Relaxed crystal structures

Li2NiTiO4 (I-4m2), relaxed in r2SCAN+U:
{"group": "I-4m2", "cell": {"a": 4.049, "c": 8.537}, "sites": [["Li", "2a", 0, 0, 0], ["Li", "2c", 0, 0.5, 0.25], ["Ni", "2b", 0, 0, 0.5], ["Ti", "2d", 0, 0.5, 0.75], ["O", "4e", 0, 0, 0.2544], ["O", "4f", 0, 0.5, 0.5252]]}

Li3Ni2NbO6 (C2/m), relaxed in r2SCAN+U:
{"group": "C2/m", "cell": {"a": 5.228, "b": 8.721, "c": 5.128, "beta": 111.79}, "sites": [["Li", "2b", 0, 0.5, 0], ["Nb", "2c", 0, 0, 0.5], ["Li", "4h", 0, 0.6623, 0.5], ["Ni", "4g", 0, 0.1741, 0], ["O", "4i", 0.2299, 0, 0.2633], ["O", "8j", 0.2618, 0.3387, 0.2517]]}

LiNiO2 (P-1), relaxed in r2SCAN+U:
{"group": "P-1", "cell": {"a": 4.923, "b": 4.939, "c": 4.974, "alpha": 70.24, "beta": 60.52, "gamma": 80.33}, "sites": [["Li", "1a", 0, 0, 0], ["Li", "2i", 0.3308, 0.4985, 0.8361], ["Ni", "1g", 0, 0.5, 0.5], ["Ni", "2i", 0.337, 0.0015, 0.3342], ["O", "2i", 0.0235, 0.2522, 0.2659], ["O", "2i", 0.3165, 0.7577, 0.1214], ["O", "2i", 0.3526, 0.2278, 0.5652]]}

Li3MgNi2O6 (C2/m), relaxed in r2SCAN+U:
{"group": "C2/m", "cell": {"a": 4.949, "b": 8.535, "c": 4.982, "beta": 109.78}, "sites": [["Li", "2b", 0, 0.5, 0], ["Mg", "2c", 0, 0, 0.5], ["Li", "4h", 0, 0.6642, 0.5], ["Ni", "4g", 0, 0.1693, 0], ["O", "4i", 0.2262, 0, 0.2331], ["O", "8j", 0.2663, 0.3259, 0.2284]]}

Li3Ni2MnO6 (C2), relaxed in r2SCAN+U:
{"group": "C2", "cell": {"a": 4.964, "b": 8.573, "c": 4.996, "beta": 109.58}, "sites": [["Li", "2a", 0, 0.5, 0], ["Li", "2b", 0, 0.0065, 0.5], ["Li", "2b", 0, 0.6663, 0.5], ["Ni", "2b", 0, 0.3383, 0.5], ["Ni", "2a", 0, 0.1627, 0], ["Mn", "2a", 0, 0.8298, 0], ["O", "4c", 0.2227, 0.9926, 0.2336], ["O", "4c", 0.2466, 0.3224, 0.2236], ["O", "4c", 0.2397, 0.6806, 0.2433]]}

LiNiO2 (C2), relaxed in r2SCAN:
{"group": "C2", "cell": {"a": 4.975, "b": 8.437, "c": 4.983, "beta": 110.47}, "sites": [["Li", "2a", 0, 0.5, 0], ["Li", "2b", 0, -0.0016, 0.5], ["Li", "2b", 0, 0.6674, 0.5], ["Ni", "2b", 0, 0.3394, 0.5], ["Ni", "2a", 0, 0.1695, 0], ["Ni", "2a", 0, 0.837, 0], ["O", "4c", 0.2218, -0.0006, 0.2316], ["O", "4c", 0.2311, 0.3226, 0.2443], ["O", "4c", 0.2566, 0.6815, 0.218]]}
